Relaxed structures from a DFT study of the reaction H2O → OH* + H* (dissociative adsorption) on bare Ir(111)

They can include metastable forms and reference structures, such as a clean host or a free molecule. Learned potentials proposed many of the starting structures, and made any amorphous part.

A slab (H2Ir64O), relaxed in r2SCAN+rVV10 with the first 32 atoms held:
67
Lattice="10.8437 0 0 -5.4218 9.3909 0 0 0 22.5" pbc="T T F"
Ir 0 1.565 6
Ir 2.711 1.565 6
Ir 5.422 1.565 6
Ir 8.133 1.565 6
Ir -1.355 3.913 6
Ir 1.355 3.913 6
Ir 4.066 3.913 6
Ir 6.777 3.913 6
Ir -2.711 6.261 6
Ir 0 6.261 6
Ir 2.711 6.261 6
Ir 5.422 6.261 6
Ir -4.066 8.608 6
Ir -1.355 8.608 6
Ir 1.355 8.608 6
Ir 4.066 8.608 6
Ir 1.355 0.783 8.213
Ir 4.066 0.783 8.213
Ir 6.777 0.783 8.213
Ir 9.488 0.783 8.213
Ir 0 3.13 8.213
Ir 2.711 3.13 8.213
Ir 5.422 3.13 8.213
Ir 8.133 3.13 8.213
Ir -1.356 5.478 8.213
Ir 1.355 5.478 8.213
Ir 4.066 5.478 8.213
Ir 6.777 5.478 8.213
Ir -2.711 7.826 8.213
Ir 0 7.826 8.213
Ir 2.711 7.826 8.213
Ir 5.422 7.826 8.213
Ir 2.709 -0.001 10.386
Ir 5.419 0.002 10.393
Ir 8.13 0.002 10.391
Ir 10.841 0.001 10.387
Ir -1.355 2.35 10.393
Ir 6.774 2.349 10.393
Ir 1.354 2.353 10.411
Ir 4.061 2.351 10.392
Ir 0.006 4.692 10.414
Ir 2.705 4.694 10.411
Ir 5.421 4.698 10.386
Ir 8.13 4.697 10.389
Ir -1.358 7.044 10.389
Ir 1.354 7.042 10.392
Ir 4.065 7.046 10.387
Ir 6.774 7.046 10.392
Ir -0.011 1.551 12.568
Ir 2.722 1.551 12.567
Ir 5.422 1.564 12.57
Ir 8.132 1.564 12.569
Ir -1.373 3.911 12.565
Ir 1.351 3.916 12.614
Ir 4.084 3.91 12.567
Ir 6.777 3.914 12.568
Ir -2.711 6.261 12.568
Ir -0.007 6.276 12.564
Ir 2.718 6.277 12.568
Ir 5.423 6.261 12.569
Ir -4.066 8.607 12.569
Ir -1.356 8.608 12.568
Ir 1.356 8.609 12.569
Ir 4.068 8.608 12.567
O 1.39 3.891 14.869
H 1.495 2.949 15.071
H 2.245 4.301 15.077

A slab (H2Ir64O), relaxed in r2SCAN+rVV10 with the first 32 atoms held:
67
Lattice="10.8437 0 0 -5.4218 9.3909 0 0 0 22.5" pbc="T T F"
Ir 0 1.565 6
Ir 2.711 1.565 6
Ir 5.422 1.565 6
Ir 8.133 1.565 6
Ir -1.356 3.913 6
Ir 1.356 3.913 6
Ir 4.066 3.913 6
Ir 6.777 3.913 6
Ir -2.711 6.261 6
Ir 0 6.261 6
Ir 2.711 6.261 6
Ir 5.422 6.261 6
Ir -4.066 8.608 6
Ir -1.356 8.608 6
Ir 1.356 8.608 6
Ir 4.066 8.608 6
Ir 1.356 0.783 8.214
Ir 4.066 0.783 8.214
Ir 6.777 0.783 8.214
Ir 9.488 0.783 8.214
Ir 0 3.13 8.214
Ir 2.711 3.13 8.214
Ir 5.422 3.13 8.214
Ir 8.133 3.13 8.214
Ir -1.356 5.478 8.214
Ir 1.356 5.478 8.214
Ir 4.066 5.478 8.214
Ir 6.777 5.478 8.214
Ir -2.711 7.826 8.214
Ir 0 7.826 8.214
Ir 2.711 7.826 8.214
Ir 5.422 7.826 8.214
Ir 0 0.004 10.392
Ir 2.709 0.005 10.411
Ir 5.417 0.002 10.393
Ir 8.131 0.001 10.392
Ir 1.356 2.346 10.411
Ir 4.056 2.345 10.414
Ir 6.775 2.349 10.39
Ir 9.485 2.35 10.387
Ir -0.004 4.698 10.387
Ir 2.708 4.695 10.393
Ir 5.419 4.697 10.39
Ir 8.13 4.698 10.393
Ir -1.358 7.043 10.387
Ir 1.353 7.045 10.392
Ir 4.064 7.045 10.392
Ir 6.775 7.044 10.386
Ir -0.017 1.563 12.568
Ir 2.717 1.568 12.613
Ir 5.439 1.563 12.566
Ir 8.134 1.566 12.568
Ir -1.356 3.913 12.569
Ir 1.35 3.929 12.567
Ir 4.073 3.929 12.565
Ir 6.779 3.913 12.569
Ir -2.711 6.26 12.569
Ir 0 6.26 12.567
Ir 2.711 6.262 12.57
Ir 5.424 6.261 12.568
Ir -4.077 8.594 12.568
Ir -1.344 8.595 12.568
Ir 1.357 8.607 12.569
Ir 4.067 8.608 12.571
O 2.676 1.549 14.869
H 2.555 0.609 15.075
H 1.829 1.975 15.075

A slab (H2Ir64O), relaxed in r2SCAN+rVV10 with the first 32 atoms held:
67
Lattice="10.8437 0 0 -5.4218 9.3909 0 0 0 22.5" pbc="T T F"
Ir 0 1.565 6
Ir 2.711 1.565 6
Ir 5.422 1.565 6
Ir 8.133 1.565 6
Ir -1.355 3.913 6
Ir 1.355 3.913 6
Ir 4.066 3.913 6
Ir 6.777 3.913 6
Ir -2.711 6.261 6
Ir 0 6.261 6
Ir 2.711 6.261 6
Ir 5.422 6.261 6
Ir -4.066 8.608 6
Ir -1.355 8.608 6
Ir 1.355 8.608 6
Ir 4.066 8.608 6
Ir 1.355 0.783 8.213
Ir 4.066 0.783 8.213
Ir 6.777 0.783 8.213
Ir 9.488 0.783 8.213
Ir 0 3.13 8.213
Ir 2.711 3.13 8.213
Ir 5.422 3.13 8.213
Ir 8.133 3.13 8.213
Ir -1.356 5.478 8.213
Ir 1.355 5.478 8.213
Ir 4.066 5.478 8.213
Ir 6.777 5.478 8.213
Ir -2.711 7.826 8.213
Ir 0 7.826 8.213
Ir 2.711 7.826 8.213
Ir 5.422 7.826 8.213
Ir 2.697 0.008 10.387
Ir 5.417 0 10.388
Ir 8.13 0 10.392
Ir 10.837 0.006 10.399
Ir -1.353 2.348 10.393
Ir 4.059 2.344 10.385
Ir 6.775 2.349 10.386
Ir 1.351 2.375 10.438
Ir 0.004 4.695 10.398
Ir 2.711 4.695 10.382
Ir 5.422 4.697 10.385
Ir 8.13 4.697 10.387
Ir -1.364 7.049 10.373
Ir 1.356 7.041 10.397
Ir 4.037 7.033 10.431
Ir 6.764 7.056 10.384
Ir 4.122 3.884 12.543
Ir -0.061 6.292 12.533
Ir -0.035 1.585 12.597
Ir 2.747 1.573 12.591
Ir 5.431 1.553 12.565
Ir 8.13 1.564 12.571
Ir -1.369 3.913 12.57
Ir 1.378 3.935 12.627
Ir 6.791 3.913 12.565
Ir 2.725 6.242 12.632
Ir -2.72 6.263 12.563
Ir 5.433 6.259 12.564
Ir -4.066 8.573 12.593
Ir -1.349 8.605 12.566
Ir 1.35 8.619 12.57
Ir 4.046 8.602 12.572
H 1.362 0.782 13.595
O 2.039 5.094 14.296
H 1.288 5.532 14.726

A slab (H2Ir64O), relaxed in r2SCAN+rVV10 with the first 32 atoms held:
67
Lattice="10.8437 0 0 -5.4218 9.3909 0 0 0 22.5" pbc="T T F"
Ir 0 1.565 6
Ir 2.711 1.565 6
Ir 5.422 1.565 6
Ir 8.133 1.565 6
Ir -1.355 3.913 6
Ir 1.355 3.913 6
Ir 4.066 3.913 6
Ir 6.777 3.913 6
Ir -2.711 6.261 6
Ir 0 6.261 6
Ir 2.711 6.261 6
Ir 5.422 6.261 6
Ir -4.066 8.608 6
Ir -1.355 8.608 6
Ir 1.355 8.608 6
Ir 4.066 8.608 6
Ir 1.355 0.783 8.213
Ir 4.066 0.783 8.213
Ir 6.777 0.783 8.213
Ir 9.488 0.783 8.213
Ir 0 3.13 8.213
Ir 2.711 3.13 8.213
Ir 5.422 3.13 8.213
Ir 8.133 3.13 8.213
Ir -1.356 5.478 8.213
Ir 1.355 5.478 8.213
Ir 4.066 5.478 8.213
Ir 6.777 5.478 8.213
Ir -2.711 7.826 8.213
Ir 0 7.826 8.213
Ir 2.711 7.826 8.213
Ir 5.422 7.826 8.213
Ir 0.006 0.007 10.384
Ir 2.717 0.007 10.394
Ir 5.418 0.004 10.394
Ir 8.132 0.001 10.386
Ir 6.769 2.349 10.388
Ir 9.487 2.345 10.382
Ir 1.359 2.379 10.436
Ir 4.065 2.35 10.395
Ir -0.002 4.694 10.385
Ir 2.709 4.691 10.397
Ir 5.42 4.695 10.386
Ir 8.124 4.699 10.383
Ir -4.059 7.05 10.384
Ir -1.331 7.033 10.431
Ir 1.351 7.042 10.394
Ir 4.063 7.046 10.381
Ir -1.412 3.881 12.54
Ir 2.77 6.296 12.539
Ir 2.688 1.549 12.602
Ir -0.008 1.552 12.568
Ir 5.448 1.55 12.603
Ir 8.131 1.55 12.566
Ir 1.316 3.928 12.621
Ir 4.079 3.942 12.6
Ir 6.781 3.922 12.564
Ir -0.012 6.239 12.628
Ir -2.722 6.264 12.566
Ir 5.433 6.264 12.563
Ir -4.067 8.608 12.565
Ir -1.349 8.593 12.569
Ir 1.363 8.619 12.566
Ir 4.077 8.613 12.563
H 4.036 2.382 13.605
O 0.787 5.161 14.291
H 0.049 4.739 14.758

A slab (H2Ir64O), relaxed in r2SCAN+rVV10 with the first 32 atoms held:
67
Lattice="10.8437 0 0 -5.4218 9.3909 0 0 0 22.5" pbc="T T F"
Ir 0 1.565 6
Ir 2.711 1.565 6
Ir 5.422 1.565 6
Ir 8.133 1.565 6
Ir -1.355 3.913 6
Ir 1.355 3.913 6
Ir 4.066 3.913 6
Ir 6.777 3.913 6
Ir -2.711 6.261 6
Ir 0 6.261 6
Ir 2.711 6.261 6
Ir 5.422 6.261 6
Ir -4.066 8.608 6
Ir -1.355 8.608 6
Ir 1.355 8.608 6
Ir 4.066 8.608 6
Ir 1.355 0.783 8.213
Ir 4.066 0.783 8.213
Ir 6.777 0.783 8.213
Ir 9.488 0.783 8.213
Ir 0 3.13 8.213
Ir 2.711 3.13 8.213
Ir 5.422 3.13 8.213
Ir 8.133 3.13 8.213
Ir -1.356 5.478 8.213
Ir 1.355 5.478 8.213
Ir 4.066 5.478 8.213
Ir 6.777 5.478 8.213
Ir -2.711 7.826 8.213
Ir 0 7.826 8.213
Ir 2.711 7.826 8.213
Ir 5.422 7.826 8.213
Ir -0.001 0.003 10.385
Ir 2.705 0.004 10.386
Ir 5.418 0.001 10.387
Ir 8.131 0.001 10.388
Ir -1.356 2.351 10.387
Ir 1.354 2.369 10.422
Ir 4.062 2.356 10.391
Ir 6.775 2.351 10.387
Ir -2.711 4.698 10.386
Ir 0.02 4.685 10.427
Ir 2.704 4.693 10.419
Ir 5.416 4.699 10.39
Ir -1.356 7.04 10.386
Ir 1.359 7.039 10.391
Ir 4.064 7.041 10.391
Ir 6.769 7.041 10.388
Ir -0.016 1.544 12.562
Ir 2.727 1.545 12.562
Ir 5.428 1.56 12.564
Ir 8.13 1.563 12.567
Ir -1.381 3.909 12.561
Ir 4.092 3.872 12.586
Ir 6.793 3.905 12.568
Ir -2.709 6.261 12.564
Ir -0.011 6.286 12.561
Ir 2.69 6.303 12.585
Ir 5.453 6.278 12.594
Ir -4.065 8.607 12.564
Ir -1.357 8.607 12.565
Ir 1.354 8.614 12.565
Ir 4.068 8.625 12.566
Ir 1.332 3.903 12.653
H 4.068 5.476 13.592
O 1.428 3.972 14.611
H 0.771 3.365 14.98

A slab (H2Ir64O), relaxed in r2SCAN+rVV10 with the first 32 atoms held:
67
Lattice="10.8437 0 0 -5.4218 9.3909 0 0 0 22.5" pbc="T T F"
Ir 0 1.565 6
Ir 2.711 1.565 6
Ir 5.422 1.565 6
Ir 8.133 1.565 6
Ir -1.356 3.913 6
Ir 1.356 3.913 6
Ir 4.066 3.913 6
Ir 6.777 3.913 6
Ir -2.711 6.261 6
Ir 0 6.261 6
Ir 2.711 6.261 6
Ir 5.422 6.261 6
Ir -4.066 8.608 6
Ir -1.356 8.608 6
Ir 1.356 8.608 6
Ir 4.066 8.608 6
Ir 1.356 0.783 8.214
Ir 4.066 0.783 8.214
Ir 6.777 0.783 8.214
Ir 9.488 0.783 8.214
Ir 0 3.13 8.214
Ir 2.711 3.13 8.214
Ir 5.422 3.13 8.214
Ir 8.133 3.13 8.214
Ir -1.356 5.478 8.214
Ir 1.356 5.478 8.214
Ir 4.066 5.478 8.214
Ir 6.777 5.478 8.214
Ir -2.711 7.826 8.214
Ir 0 7.826 8.214
Ir 2.711 7.826 8.214
Ir 5.422 7.826 8.214
Ir 0 0.008 10.393
Ir 2.707 0.007 10.393
Ir 5.417 0.001 10.392
Ir 8.133 0 10.393
Ir -1.328 2.333 10.434
Ir 4.033 2.334 10.434
Ir 6.774 2.342 10.394
Ir 1.354 2.36 10.401
Ir 0 4.694 10.395
Ir 2.706 4.695 10.395
Ir 5.411 4.682 10.39
Ir 8.139 4.682 10.389
Ir -1.354 7.038 10.39
Ir 1.353 7.041 10.388
Ir 4.06 7.04 10.392
Ir 6.774 7.046 10.385
Ir -4.066 8.535 12.536
Ir 0.014 1.576 12.631
Ir 2.696 1.574 12.63
Ir 5.422 1.558 12.571
Ir 8.133 1.559 12.571
Ir -1.375 3.919 12.567
Ir 4.085 3.92 12.568
Ir 6.778 3.913 12.567
Ir 1.355 3.98 12.625
Ir -2.711 6.247 12.566
Ir 5.423 6.247 12.566
Ir -0.014 6.284 12.563
Ir 2.726 6.285 12.564
Ir -1.346 8.6 12.566
Ir 1.355 8.613 12.57
Ir 4.058 8.6 12.567
H 1.355 4.112 14.214
O 1.356 1.347 14.279
H 1.357 2.203 14.737
